Relaxed structures from a DFT study of these cases:
- Ge2H6 adsorbed on amorphous Al2O3 with 7.2 OH per nm²
- the reaction O-H* + Ge2H6 → O-GeH3* + GeH4 on amorphous Al2O3 with 7.2 OH per nm²
- the reaction O-H* + Ge2H6 → O-GeH2(GeH3)* + H2 on amorphous Al2O3 with 7.2 OH per nm²
- the reaction Ge2H6 → Ge2H5* + H* (with the H going to the surface's O) on amorphous Al2O3 with 7.2 OH per nm²

They can include metastable forms and reference structures, such as a clean host or a free molecule. Learned potentials proposed many of the starting structures, and made any amorphous part.

A slab (Al36Ge2H20O61), relaxed in r2SCAN+rVV10 with the first 52 atoms held:
119
Lattice="10.3634 0 0 -0.0736 10.699 0 0 0 30" pbc="T T F"
H 0.559 4.656 6
H 9.607 0.713 6.198
H 5.632 10.403 6.731
O 0.467 5.129 6.828
O 9.748 10.666 6.761
H 9.216 6.821 7.071
O 5.081 10.394 7.52
H 5.85 3.325 7.611
H 1.074 0.032 7.696
O 8.667 6.339 7.703
O 9.895 2.857 7.856
O 7.309 9.059 7.923
O 7.394 1.112 8.008
O 5.21 2.731 8.013
O 2.407 3.369 8.13
Al 9.449 4.684 8.081
Al 1.776 5.05 8.104
O 2.843 6.349 8.106
Al 8.641 10.293 8.097
O 1.708 0.529 8.281
Al 1.059 2.227 8.485
Al 5.694 1.061 8.626
O 7.882 4.029 8.639
O 9.609 8.793 8.656
Al 8.473 2.212 8.85
Al 5.698 9.097 8.78
Al 8.071 7.672 8.858
O 3.776 9.044 9.201
Al 3.864 3.176 9.336
O 0.419 4.942 9.326
O 9.387 0.712 9.424
Al 3.141 7.388 9.432
O 4.031 1.361 9.509
O 6.329 7.542 9.528
Al 2.936 10.63 9.5
O 5.972 10.427 9.972
Al 6.879 4.149 10.114
O 0.801 2.328 10.245
O 5.134 4.168 10.174
Al 10.305 8.272 10.16
O 1.593 7.613 10.329
O 9.011 7.104 10.36
O 7.605 2.534 10.503
O 2.728 4.054 10.619
Al 0.226 0.58 10.739
O 4.096 6.629 10.674
Al 0.954 4.024 10.782
O 1.936 10.629 10.955
O 7.274 5.504 11.122
Al 5.875 6.843 11.183
O 9.971 9.604 11.252
Al 4.009 4.947 11.604
Al 5.877 10.119 11.638
Al 8.895 5.929 11.707
O 10.07 4.554 11.96
Al 8.006 1.819 12.093
Al 1.991 7.279 12.078
O 9.725 1.31 12.209
O 6.368 8.453 12.193
O 4.378 10.55 12.49
O 6.863 0.561 12.58
O 2.48 5.655 12.568
O 5.234 5.975 12.621
O 0.281 7.43 12.668
Al 2.547 10.402 12.679
O 4.49 3.602 12.811
Al 10.104 9.136 12.902
O 2.745 8.534 13.063
O 7.607 3.12 13.182
O 2.297 1.447 13.284
O 8.626 5.924 13.517
O 0.895 10.238 13.526
Al 0.377 1.222 13.725
Al 3.503 2.547 13.8
Al 6.011 3.343 13.81
Al 9.702 4.347 13.838
Al 7.074 8.513 13.872
Al 5.371 0.236 14.022
O 8.824 8.607 13.95
Al 2.258 5.406 14.298
Al 5.143 6.156 14.324
O 0.212 2.886 14.368
O 5.058 1.91 14.495
Al 9.952 7.05 14.461
O 0.559 5.527 14.558
O 2.583 3.725 14.797
O 6.5 7.151 14.804
O 6.628 9.993 14.778
H 1.629 3.346 14.851
O 6.036 4.726 14.935
O 3.499 6.563 14.889
Al 2.853 8.355 14.934
O 3.931 9.959 14.892
O 9.439 0.826 14.97
Al 7.654 5.632 15.106
O 0.99 8.054 15.174
O 8.652 4.159 15.371
Al 8.022 10.66 15.691
Al 9.244 2.506 15.778
O 8.855 6.765 15.947
H 3.979 10.047 15.861
H 2.242 1.194 16.051
H 0.84 8.381 16.071
O 7.598 1.609 16.271
H 8.548 7.611 16.339
O 3.005 8.639 16.695
O 8.347 9.398 16.836
H 6.957 1.879 16.928
O 10.171 2.431 17.247
H 3.001 7.903 17.306
H 4.161 0.84 17.531
Ge 2.694 1.309 17.503
H 8.946 9.584 17.563
H 10.305 3.236 17.745
H 2.683 2.77 17.931
H 0.403 9.719 18.004
Ge 1.302 10.58 18.891
H 2.174 9.62 19.697
H 0.484 0.657 19.853

A slab (Al36Ge2H20O61), relaxed in r2SCAN+rVV10 with the first 52 atoms held:
119
Lattice="10.3634 0 0 -0.0736 10.699 0 0 0 30" pbc="T T F"
H 0.559 4.656 6
H 9.607 0.713 6.198
H 5.632 10.403 6.731
O 0.467 5.129 6.828
O 9.748 10.666 6.761
H 9.216 6.821 7.071
O 5.081 10.394 7.52
H 5.85 3.325 7.611
H 1.074 0.032 7.696
O 8.667 6.339 7.703
O 9.895 2.857 7.856
O 7.309 9.059 7.923
O 7.394 1.112 8.008
O 5.21 2.731 8.013
O 2.407 3.369 8.13
Al 9.449 4.684 8.081
Al 1.776 5.05 8.104
O 2.843 6.349 8.106
Al 8.641 10.293 8.097
O 1.708 0.529 8.281
Al 1.059 2.227 8.485
Al 5.694 1.061 8.626
O 7.882 4.029 8.639
O 9.609 8.793 8.656
Al 8.473 2.212 8.85
Al 5.698 9.097 8.78
Al 8.071 7.672 8.858
O 3.776 9.044 9.201
Al 3.864 3.176 9.336
O 0.419 4.942 9.326
O 9.387 0.712 9.424
Al 3.141 7.388 9.432
O 4.031 1.361 9.509
O 6.329 7.542 9.528
Al 2.936 10.63 9.5
O 5.972 10.427 9.972
Al 6.879 4.149 10.114
O 0.801 2.328 10.245
O 5.134 4.168 10.174
Al 10.305 8.272 10.16
O 1.593 7.613 10.329
O 9.011 7.104 10.36
O 7.605 2.534 10.503
O 2.728 4.054 10.619
Al 0.226 0.58 10.739
O 4.096 6.629 10.674
Al 0.954 4.024 10.782
O 1.936 10.629 10.955
O 7.274 5.504 11.122
Al 5.875 6.843 11.183
O 9.971 9.604 11.252
Al 4.009 4.947 11.604
Al 5.886 10.121 11.639
Al 8.893 5.934 11.702
O 10.054 4.545 11.953
Al 8.016 1.819 12.089
Al 1.987 7.267 12.082
O 9.744 1.324 12.22
O 6.372 8.449 12.191
O 4.386 10.537 12.491
O 6.883 0.559 12.572
O 2.478 5.651 12.57
O 5.233 5.973 12.622
O 0.265 7.417 12.66
Al 2.553 10.396 12.681
O 4.515 3.568 12.769
Al 10.098 9.12 12.897
O 2.73 8.535 13.06
O 7.638 3.122 13.187
O 2.307 1.429 13.309
O 8.609 5.922 13.512
O 0.881 10.222 13.536
Al 0.403 1.201 13.721
Al 3.49 2.586 13.829
Al 6.012 3.333 13.782
Al 9.669 4.358 13.81
Al 7.064 8.504 13.872
Al 5.352 0.234 14.031
O 8.815 8.611 13.956
O 0.298 2.912 14.345
Al 2.264 5.359 14.313
Al 5.125 6.143 14.327
O 5.07 1.909 14.494
O 0.543 5.511 14.535
Al 9.953 7.037 14.461
H 1.241 3.25 14.663
O 2.622 3.742 14.79
O 6.488 7.145 14.806
O 6.627 9.995 14.773
O 6.044 4.714 14.918
O 3.489 6.574 14.886
Al 2.844 8.34 14.934
O 3.926 9.947 14.894
O 9.421 0.908 14.959
Al 7.639 5.628 15.096
O 0.977 8.042 15.174
O 8.656 4.137 15.354
Al 8.034 10.651 15.661
Al 9.166 2.509 15.864
O 8.849 6.741 15.944
H 3.961 10.033 15.864
H 2.211 1.175 16.061
H 0.827 8.379 16.067
O 7.595 1.567 16.34
H 8.553 7.59 16.339
O 2.974 8.649 16.697
O 8.416 9.395 16.793
H 6.915 1.797 16.974
O 10.145 2.476 17.283
H 2.988 7.913 17.309
H 4.162 0.851 17.513
Ge 2.691 1.309 17.501
H 8.984 9.598 17.54
H 0.093 3.301 17.654
H 2.671 2.77 17.924
H 0.412 9.716 18.073
Ge 1.334 10.586 18.928
H 2.221 9.633 19.724
H 0.538 0.674 19.903

A slab (Al36Ge2H20O61), relaxed in r2SCAN+rVV10 with the first 52 atoms held:
119
Lattice="10.3634 0 0 -0.0736 10.699 0 0 0 30" pbc="T T F"
H 0.559 4.656 6
H 9.607 0.713 6.198
H 5.632 10.403 6.731
O 0.467 5.129 6.828
O 9.748 10.666 6.761
H 9.216 6.821 7.071
O 5.081 10.394 7.52
H 5.85 3.325 7.611
H 1.074 0.032 7.696
O 8.667 6.339 7.703
O 9.895 2.857 7.856
O 7.309 9.059 7.923
O 7.394 1.112 8.008
O 5.21 2.731 8.013
O 2.407 3.369 8.13
Al 9.449 4.684 8.081
Al 1.776 5.05 8.104
O 2.843 6.349 8.106
Al 8.641 10.293 8.097
O 1.708 0.529 8.281
Al 1.059 2.227 8.485
Al 5.694 1.061 8.626
O 7.882 4.029 8.639
O 9.609 8.793 8.656
Al 8.473 2.212 8.85
Al 5.698 9.097 8.78
Al 8.071 7.672 8.858
O 3.776 9.044 9.201
Al 3.864 3.176 9.336
O 0.419 4.942 9.326
O 9.387 0.712 9.424
Al 3.141 7.388 9.432
O 4.031 1.361 9.509
O 6.329 7.542 9.528
Al 2.936 10.63 9.5
O 5.972 10.427 9.972
Al 6.879 4.149 10.114
O 0.801 2.328 10.245
O 5.134 4.168 10.174
Al 10.305 8.272 10.16
O 1.593 7.613 10.329
O 9.011 7.104 10.36
O 7.605 2.534 10.503
O 2.728 4.054 10.619
Al 0.226 0.58 10.739
O 4.096 6.629 10.674
Al 0.954 4.024 10.782
O 1.936 10.629 10.955
O 7.274 5.504 11.122
Al 5.875 6.843 11.183
O 9.971 9.604 11.252
Al 4.009 4.947 11.604
Al 5.885 10.122 11.642
Al 8.891 5.933 11.701
O 10.052 4.542 11.951
Al 8.014 1.816 12.088
Al 1.99 7.267 12.083
O 9.745 1.331 12.21
O 6.369 8.45 12.194
O 4.387 10.536 12.501
O 6.889 0.552 12.576
O 2.477 5.649 12.569
O 5.235 5.972 12.621
O 0.267 7.422 12.659
Al 2.551 10.395 12.689
O 4.51 3.57 12.772
Al 10.093 9.124 12.896
O 2.732 8.533 13.065
O 7.631 3.124 13.177
O 2.305 1.427 13.324
O 8.609 5.925 13.511
O 0.876 10.224 13.535
Al 0.394 1.203 13.712
Al 3.492 2.586 13.831
Al 6.012 3.333 13.781
Al 9.669 4.353 13.804
Al 7.061 8.506 13.874
Al 5.343 0.232 14.046
O 8.813 8.614 13.956
Al 2.267 5.354 14.313
Al 5.13 6.141 14.327
O 0.303 2.909 14.357
Al 9.958 7.034 14.445
O 5.071 1.911 14.497
O 0.545 5.505 14.52
H 1.256 3.251 14.656
O 2.615 3.733 14.8
O 6.491 7.144 14.81
O 6.621 9.994 14.789
O 9.389 0.92 14.917
O 6.045 4.713 14.916
O 3.492 6.565 14.879
Al 2.845 8.332 14.937
O 3.887 9.985 14.908
Al 7.64 5.623 15.104
O 0.983 8.03 15.173
O 8.66 4.133 15.336
Al 8.043 10.653 15.664
Al 9.177 2.511 15.867
O 8.858 6.752 15.935
H 3.894 10.052 15.88
H 0.84 8.316 16.085
H 8.572 7.609 16.321
O 7.624 1.561 16.386
O 3.008 8.621 16.69
O 8.483 9.398 16.781
H 7.026 1.777 17.102
H 0.744 5.22 17.245
O 10.089 2.478 17.324
H 2.99 7.893 17.31
H 0.542 2.967 17.412
H 8.979 9.622 17.571
H 7.565 4.737 17.71
H 0.411 7.428 18.292
Ge 0.192 5.922 18.477
Ge 8.223 5.504 18.858
H 7.48 6.833 18.991
H 1.012 5.496 19.697
H 7.996 4.698 20.134

A slab (Al36Ge2H20O61), relaxed in r2SCAN+rVV10 with the first 52 atoms held:
119
Lattice="10.3634 0 0 -0.0736 10.699 0 0 0 30" pbc="T T F"
H 0.559 4.656 6
H 9.607 0.713 6.198
H 5.632 10.403 6.731
O 0.467 5.129 6.828
O 9.748 10.666 6.761
H 9.216 6.821 7.071
O 5.081 10.394 7.52
H 5.85 3.325 7.611
H 1.074 0.032 7.696
O 8.667 6.339 7.703
O 9.895 2.857 7.856
O 7.309 9.059 7.923
O 7.394 1.112 8.008
O 5.21 2.731 8.013
O 2.407 3.369 8.13
Al 9.449 4.684 8.081
Al 1.776 5.05 8.104
O 2.843 6.349 8.106
Al 8.641 10.293 8.097
O 1.708 0.529 8.281
Al 1.059 2.227 8.485
Al 5.694 1.061 8.626
O 7.882 4.029 8.639
O 9.609 8.793 8.656
Al 8.473 2.212 8.85
Al 5.698 9.097 8.78
Al 8.071 7.672 8.858
O 3.776 9.044 9.201
Al 3.864 3.176 9.336
O 0.419 4.942 9.326
O 9.387 0.712 9.424
Al 3.141 7.388 9.432
O 4.031 1.361 9.509
O 6.329 7.542 9.528
Al 2.936 10.63 9.5
O 5.972 10.427 9.972
Al 6.879 4.149 10.114
O 0.801 2.328 10.245
O 5.134 4.168 10.174
Al 10.305 8.272 10.16
O 1.593 7.613 10.329
O 9.011 7.104 10.36
O 7.605 2.534 10.503
O 2.728 4.054 10.619
Al 0.226 0.58 10.739
O 4.096 6.629 10.674
Al 0.954 4.024 10.782
O 1.936 10.629 10.955
O 7.274 5.504 11.122
Al 5.875 6.843 11.183
O 9.971 9.604 11.252
Al 4.009 4.947 11.604
Al 5.878 10.121 11.641
Al 8.894 5.929 11.705
O 10.068 4.554 11.957
Al 8.007 1.816 12.092
Al 1.991 7.278 12.079
O 9.727 1.31 12.209
O 6.368 8.453 12.194
O 4.38 10.548 12.499
O 6.869 0.556 12.583
O 2.479 5.654 12.567
O 5.234 5.975 12.62
O 0.281 7.432 12.668
Al 2.547 10.397 12.682
O 4.498 3.597 12.803
Al 10.102 9.137 12.901
O 2.748 8.532 13.065
O 7.609 3.117 13.18
O 2.297 1.442 13.283
O 8.625 5.93 13.513
O 0.892 10.238 13.527
Al 0.379 1.223 13.724
Al 3.506 2.544 13.785
Al 6.014 3.34 13.809
Al 9.7 4.348 13.832
Al 7.074 8.514 13.873
Al 5.365 0.231 14.037
O 8.823 8.612 13.955
Al 2.256 5.403 14.298
Al 5.143 6.153 14.323
O 0.219 2.89 14.363
O 5.055 1.909 14.499
Al 9.955 7.05 14.458
O 0.557 5.524 14.552
H 1.607 3.338 14.806
O 2.573 3.715 14.774
O 6.499 7.152 14.804
O 6.63 9.991 14.789
O 6.039 4.725 14.929
O 3.5 6.555 14.885
Al 2.854 8.347 14.937
O 3.915 9.967 14.904
O 9.443 0.839 14.972
Al 7.653 5.635 15.101
O 0.993 8.05 15.171
O 8.648 4.161 15.359
Al 8.032 10.663 15.691
Al 9.242 2.516 15.78
O 8.859 6.762 15.946
H 3.939 10.059 15.874
H 0.866 8.333 16.086
H 2.163 1.155 16.153
O 7.6 1.608 16.275
H 8.563 7.606 16.348
O 3 8.606 16.698
O 8.407 9.417 16.842
H 6.96 1.877 16.934
O 10.151 2.508 17.259
H 4.327 4.244 17.291
H 3.052 7.859 17.293
H 1.9 4.649 17.522
H 4.094 0.765 17.616
Ge 2.703 1.423 17.553
H 8.94 9.642 17.606
H 10.208 3.342 17.727
Ge 3.054 3.76 17.984
H 1.824 0.768 18.6
H 3.238 3.975 19.487

A slab (Al36Ge2H20O61), relaxed in r2SCAN+rVV10 with the first 52 atoms held:
119
Lattice="10.3634 0 0 -0.0736 10.699 0 0 0 30" pbc="T T F"
H 0.559 4.656 6
H 9.607 0.713 6.198
H 5.632 10.403 6.731
O 0.467 5.129 6.828
O 9.748 10.666 6.761
H 9.216 6.821 7.071
O 5.081 10.394 7.52
H 5.85 3.325 7.611
H 1.074 0.032 7.696
O 8.667 6.339 7.703
O 9.895 2.857 7.856
O 7.309 9.059 7.923
O 7.394 1.112 8.008
O 5.21 2.731 8.013
O 2.407 3.369 8.13
Al 9.449 4.684 8.081
Al 1.776 5.05 8.104
O 2.843 6.349 8.106
Al 8.641 10.293 8.097
O 1.708 0.529 8.281
Al 1.059 2.227 8.485
Al 5.694 1.061 8.626
O 7.882 4.029 8.639
O 9.609 8.793 8.656
Al 8.473 2.212 8.85
Al 5.698 9.097 8.78
Al 8.071 7.672 8.858
O 3.776 9.044 9.201
Al 3.864 3.176 9.336
O 0.419 4.942 9.326
O 9.387 0.712 9.424
Al 3.141 7.388 9.432
O 4.031 1.361 9.509
O 6.329 7.542 9.528
Al 2.936 10.63 9.5
O 5.972 10.427 9.972
Al 6.879 4.149 10.114
O 0.801 2.328 10.245
O 5.134 4.168 10.174
Al 10.305 8.272 10.16
O 1.593 7.613 10.329
O 9.011 7.104 10.36
O 7.605 2.534 10.503
O 2.728 4.054 10.619
Al 0.226 0.58 10.739
O 4.096 6.629 10.674
Al 0.954 4.024 10.782
O 1.936 10.629 10.955
O 7.274 5.504 11.122
Al 5.875 6.843 11.183
O 9.971 9.604 11.252
Al 4.009 4.947 11.604
Al 5.886 10.119 11.638
Al 8.893 5.936 11.701
O 10.055 4.548 11.953
Al 8.013 1.819 12.089
Al 1.986 7.266 12.082
O 9.742 1.327 12.215
O 6.375 8.449 12.191
O 4.388 10.538 12.489
O 6.88 0.558 12.575
O 2.479 5.65 12.572
O 5.233 5.975 12.623
O 0.263 7.417 12.657
Al 2.556 10.397 12.684
O 4.513 3.568 12.771
Al 10.101 9.121 12.898
O 2.727 8.535 13.06
O 7.627 3.121 13.184
O 2.309 1.43 13.314
O 8.611 5.928 13.511
O 0.881 10.227 13.534
Al 0.404 1.208 13.713
Al 3.491 2.587 13.835
Al 6.008 3.335 13.787
Al 9.677 4.366 13.809
Al 7.068 8.505 13.87
Al 5.362 0.237 14.028
O 8.82 8.617 13.964
O 0.306 2.921 14.332
Al 2.27 5.358 14.317
Al 5.124 6.148 14.328
O 5.068 1.908 14.5
O 0.549 5.518 14.537
Al 9.954 7.039 14.461
H 1.244 3.253 14.66
O 2.629 3.743 14.803
O 6.489 7.148 14.805
O 6.637 9.994 14.776
O 9.419 0.922 14.942
O 6.041 4.719 14.919
O 3.486 6.58 14.887
Al 2.84 8.346 14.935
O 3.92 9.954 14.883
Al 7.636 5.629 15.092
O 0.97 8.051 15.17
O 8.653 4.14 15.339
Al 8.051 10.652 15.659
Al 9.15 2.513 15.858
O 8.85 6.735 15.944
H 3.953 10.049 15.852
H 0.778 8.469 16.019
H 2.234 1.11 16.225
O 7.61 1.556 16.356
H 8.571 7.58 16.352
O 2.976 8.664 16.694
O 8.524 9.409 16.779
H 6.965 1.751 17.044
O 10.127 2.527 17.278
H 2.899 7.935 17.309
H 5.352 10.455 17.264
H 0.08 3.372 17.598
H 8.867 9.66 17.638
Ge 2.463 1.314 17.718
H 2.376 2.786 18.086
Ge 4.722 0.657 18.281
H 5.615 1.913 18.38
H 1.505 0.465 18.534
H 4.748 10.654 19.632

A slab (Al36Ge2H20O61), relaxed in r2SCAN+rVV10 with the first 52 atoms held:
119
Lattice="10.3634 0 0 -0.0736 10.699 0 0 0 30" pbc="T T F"
H 0.559 4.656 6
H 9.607 0.713 6.198
H 5.632 10.403 6.731
O 0.467 5.129 6.828
O 9.748 10.666 6.761
H 9.216 6.821 7.071
O 5.081 10.394 7.52
H 5.85 3.325 7.611
H 1.074 0.032 7.696
O 8.667 6.339 7.703
O 9.895 2.857 7.856
O 7.309 9.059 7.923
O 7.394 1.112 8.008
O 5.21 2.731 8.013
O 2.407 3.369 8.13
Al 9.449 4.684 8.081
Al 1.776 5.05 8.104
O 2.843 6.349 8.106
Al 8.641 10.293 8.097
O 1.708 0.529 8.281
Al 1.059 2.227 8.485
Al 5.694 1.061 8.626
O 7.882 4.029 8.639
O 9.609 8.793 8.656
Al 8.473 2.212 8.85
Al 5.698 9.097 8.78
Al 8.071 7.672 8.858
O 3.776 9.044 9.201
Al 3.864 3.176 9.336
O 0.419 4.942 9.326
O 9.387 0.712 9.424
Al 3.141 7.388 9.432
O 4.031 1.361 9.509
O 6.329 7.542 9.528
Al 2.936 10.63 9.5
O 5.972 10.427 9.972
Al 6.879 4.149 10.114
O 0.801 2.328 10.245
O 5.134 4.168 10.174
Al 10.305 8.272 10.16
O 1.593 7.613 10.329
O 9.011 7.104 10.36
O 7.605 2.534 10.503
O 2.728 4.054 10.619
Al 0.226 0.58 10.739
O 4.096 6.629 10.674
Al 0.954 4.024 10.782
O 1.936 10.629 10.955
O 7.274 5.504 11.122
Al 5.875 6.843 11.183
O 9.971 9.604 11.252
Al 4.009 4.947 11.604
Al 5.887 10.122 11.642
Al 8.892 5.936 11.7
O 10.052 4.546 11.95
Al 8.017 1.817 12.087
Al 1.987 7.267 12.082
O 9.744 1.323 12.219
O 6.374 8.449 12.191
O 4.388 10.536 12.499
O 6.889 0.555 12.576
O 2.476 5.649 12.569
O 5.233 5.972 12.622
O 0.264 7.419 12.66
Al 2.553 10.393 12.684
O 4.522 3.563 12.761
Al 10.097 9.122 12.897
O 2.731 8.533 13.062
O 7.64 3.121 13.185
O 2.308 1.427 13.309
O 8.609 5.928 13.51
O 0.88 10.223 13.536
Al 0.405 1.203 13.719
Al 3.495 2.583 13.818
Al 6.015 3.331 13.78
Al 9.665 4.359 13.805
Al 7.063 8.504 13.871
Al 5.348 0.229 14.044
O 8.815 8.618 13.961
O 0.299 2.917 14.332
Al 2.264 5.357 14.313
Al 5.125 6.141 14.326
O 5.07 1.909 14.497
O 0.543 5.508 14.532
Al 9.956 7.036 14.46
H 1.234 3.25 14.653
O 2.632 3.739 14.782
O 6.487 7.145 14.806
O 6.628 9.991 14.783
O 6.045 4.714 14.913
O 3.489 6.569 14.882
Al 2.845 8.335 14.937
O 3.91 9.957 14.904
O 9.425 0.921 14.961
Al 7.637 5.632 15.093
O 0.978 8.041 15.169
O 8.649 4.141 15.344
Al 8.047 10.649 15.657
Al 9.151 2.517 15.864
O 8.852 6.739 15.943
H 3.92 10.052 15.874
H 2.115 1.137 16.148
H 0.836 8.366 16.067
O 7.589 1.562 16.336
H 8.572 7.584 16.351
O 2.973 8.623 16.698
O 8.495 9.42 16.797
H 6.894 1.795 16.952
H 4.32 4.258 17.235
O 10.12 2.55 17.289
H 3.003 7.88 17.3
Ge 2.687 1.433 17.53
H 1.888 4.663 17.486
H 4.08 0.774 17.573
H 10.332 3.412 17.649
H 8.987 9.672 17.58
Ge 3.049 3.774 17.929
H 1.837 0.787 18.608
H 3.239 3.987 19.435

A slab (Al36GeH16O61), relaxed in r2SCAN+rVV10 with the first 52 atoms held:
114
Lattice="10.3634 0 0 -0.0736 10.699 0 0 0 30" pbc="T T F"
H 0.559 4.656 6
H 9.607 0.713 6.198
H 5.632 10.403 6.731
O 0.467 5.129 6.828
O 9.748 10.666 6.761
H 9.216 6.821 7.071
O 5.081 10.394 7.52
H 5.85 3.325 7.611
H 1.074 0.032 7.696
O 8.667 6.339 7.703
O 9.895 2.857 7.856
O 7.309 9.059 7.923
O 7.394 1.112 8.008
O 5.21 2.731 8.013
O 2.407 3.369 8.13
Al 9.449 4.684 8.081
Al 1.776 5.05 8.104
O 2.843 6.349 8.106
Al 8.641 10.293 8.097
O 1.708 0.529 8.281
Al 1.059 2.227 8.485
Al 5.694 1.061 8.626
O 7.882 4.029 8.639
O 9.609 8.793 8.656
Al 8.473 2.212 8.85
Al 5.698 9.097 8.78
Al 8.071 7.672 8.858
O 3.776 9.044 9.201
Al 3.864 3.176 9.336
O 0.419 4.942 9.326
O 9.387 0.712 9.424
Al 3.141 7.388 9.432
O 4.031 1.361 9.509
O 6.329 7.542 9.528
Al 2.936 10.63 9.5
O 5.972 10.427 9.972
Al 6.879 4.149 10.114
O 0.801 2.328 10.245
O 5.134 4.168 10.174
Al 10.305 8.272 10.16
O 1.593 7.613 10.329
O 9.011 7.104 10.36
O 7.605 2.534 10.503
O 2.728 4.054 10.619
Al 0.226 0.58 10.739
O 4.096 6.629 10.674
Al 0.954 4.024 10.782
O 1.936 10.629 10.955
O 7.274 5.504 11.122
Al 5.875 6.843 11.183
O 9.971 9.604 11.252
Al 4.009 4.947 11.604
Al 5.878 10.12 11.64
Al 8.894 5.928 11.707
O 10.07 4.555 11.958
Al 8.005 1.817 12.094
Al 1.991 7.278 12.08
O 9.726 1.315 12.201
O 6.366 8.453 12.195
O 4.38 10.547 12.494
O 6.867 0.556 12.584
O 2.481 5.654 12.57
O 5.236 5.975 12.621
O 0.282 7.435 12.672
Al 2.548 10.402 12.683
O 4.489 3.603 12.812
Al 10.1 9.14 12.902
O 2.749 8.533 13.065
O 7.602 3.119 13.179
O 2.298 1.449 13.281
O 8.627 5.926 13.516
O 0.893 10.241 13.524
Al 0.378 1.226 13.712
Al 3.502 2.55 13.799
Al 6.01 3.345 13.81
Al 9.707 4.352 13.836
Al 7.072 8.516 13.874
Al 5.36 0.237 14.03
O 8.82 8.613 13.952
Al 2.261 5.402 14.303
Al 5.145 6.156 14.324
O 0.22 2.888 14.361
O 5.056 1.913 14.499
Al 9.955 7.052 14.46
O 0.561 5.529 14.553
H 1.619 3.345 14.838
O 2.58 3.718 14.806
O 6.5 7.153 14.805
O 6.615 9.992 14.791
O 9.413 0.835 14.93
O 6.038 4.727 14.935
O 3.501 6.561 14.888
Al 2.851 8.355 14.934
O 3.886 10.002 14.896
Al 7.657 5.631 15.107
O 0.992 8.057 15.177
O 8.653 4.155 15.364
Al 8.021 10.665 15.684
Al 9.25 2.515 15.772
O 8.859 6.764 15.944
H 3.895 10.085 15.866
H 0.858 8.345 16.089
H 1.929 1.035 16.221
O 7.624 1.611 16.308
H 8.558 7.607 16.344
O 3.02 8.628 16.691
O 8.395 9.416 16.832
H 7.021 1.878 17.001
O 10.219 2.45 17.207
H 3.063 7.888 17.294
Ge 1.136 1.306 17.519
H 8.986 9.623 17.558
H 0.48 10.665 17.999
H 2.068 1.876 18.584

A slab (Al36Ge2H18O61), relaxed in r2SCAN+rVV10 with the first 52 atoms held:
117
Lattice="10.3634 0 0 -0.0736 10.699 0 0 0 30" pbc="T T F"
H 0.559 4.656 6
H 9.607 0.713 6.198
H 5.632 10.403 6.731
O 0.467 5.129 6.828
O 9.748 10.666 6.761
H 9.216 6.821 7.071
O 5.081 10.394 7.52
H 5.85 3.325 7.611
H 1.074 0.032 7.696
O 8.667 6.339 7.703
O 9.895 2.857 7.856
O 7.309 9.059 7.923
O 7.394 1.112 8.008
O 5.21 2.731 8.013
O 2.407 3.369 8.13
Al 9.449 4.684 8.081
Al 1.776 5.05 8.104
O 2.843 6.349 8.106
Al 8.641 10.293 8.097
O 1.708 0.529 8.281
Al 1.059 2.227 8.485
Al 5.694 1.061 8.626
O 7.882 4.029 8.639
O 9.609 8.793 8.656
Al 8.473 2.212 8.85
Al 5.698 9.097 8.78
Al 8.071 7.672 8.858
O 3.776 9.044 9.201
Al 3.864 3.176 9.336
O 0.419 4.942 9.326
O 9.387 0.712 9.424
Al 3.141 7.388 9.432
O 4.031 1.361 9.509
O 6.329 7.542 9.528
Al 2.936 10.63 9.5
O 5.972 10.427 9.972
Al 6.879 4.149 10.114
O 0.801 2.328 10.245
O 5.134 4.168 10.174
Al 10.305 8.272 10.16
O 1.593 7.613 10.329
O 9.011 7.104 10.36
O 7.605 2.534 10.503
O 2.728 4.054 10.619
Al 0.226 0.58 10.739
O 4.096 6.629 10.674
Al 0.954 4.024 10.782
O 1.936 10.629 10.955
O 7.274 5.504 11.122
Al 5.875 6.843 11.183
O 9.971 9.604 11.252
Al 4.009 4.947 11.604
Al 8.89 5.93 11.693
Al 5.922 10.143 11.674
O 10.053 4.544 11.953
Al 8.073 1.802 12.063
Al 1.978 7.266 12.084
O 9.81 1.354 12.218
O 6.344 8.421 12.178
O 7.118 0.438 12.477
O 2.468 5.648 12.567
O 5.228 5.955 12.614
O 4.417 10.508 12.614
O 0.256 7.428 12.666
Al 2.541 10.377 12.679
O 4.521 3.55 12.763
Al 10.06 9.131 12.896
O 2.73 8.522 13.083
O 7.651 3.084 13.185
O 2.322 1.393 13.345
O 8.603 5.918 13.503
O 0.872 10.203 13.536
Al 0.412 1.188 13.736
Al 3.493 2.579 13.819
Al 6.021 3.278 13.773
Al 9.66 4.343 13.803
Al 7.032 8.49 13.841
O 8.784 8.611 13.958
Al 5.143 0.116 14.271
Al 2.251 5.335 14.303
Al 5.121 6.105 14.314
O 0.294 2.904 14.356
Al 9.934 7.028 14.44
O 5.047 1.867 14.485
O 0.534 5.502 14.531
H 1.228 3.239 14.677
O 2.625 3.727 14.79
O 6.471 7.126 14.797
O 6.561 9.964 14.754
O 6.044 4.68 14.9
O 3.486 6.538 14.885
Al 2.802 8.279 14.945
O 9.415 0.897 14.956
Al 7.629 5.618 15.082
O 0.947 8.038 15.176
O 3.83 9.829 15.163
O 8.646 4.137 15.342
Al 7.996 10.642 15.6
Al 9.113 2.498 15.852
O 8.838 6.737 15.934
H 1.753 1.246 16.109
H 0.845 8.147 16.131
O 7.544 1.558 16.266
H 8.538 7.588 16.317
H 5.077 0.644 16.754
H 6.766 1.765 16.786
O 2.817 8.33 16.796
O 8.387 9.412 16.767
Ge 3.963 10.183 17.043
O 10.024 2.505 17.32
H 3.194 7.586 17.269
Ge 2.02 0.715 17.51
H 8.908 9.663 17.532
H -0.021 3.347 17.645
H 4.832 9.289 17.936
H 0.815 10.512 17.977
H 2.285 1.854 18.479
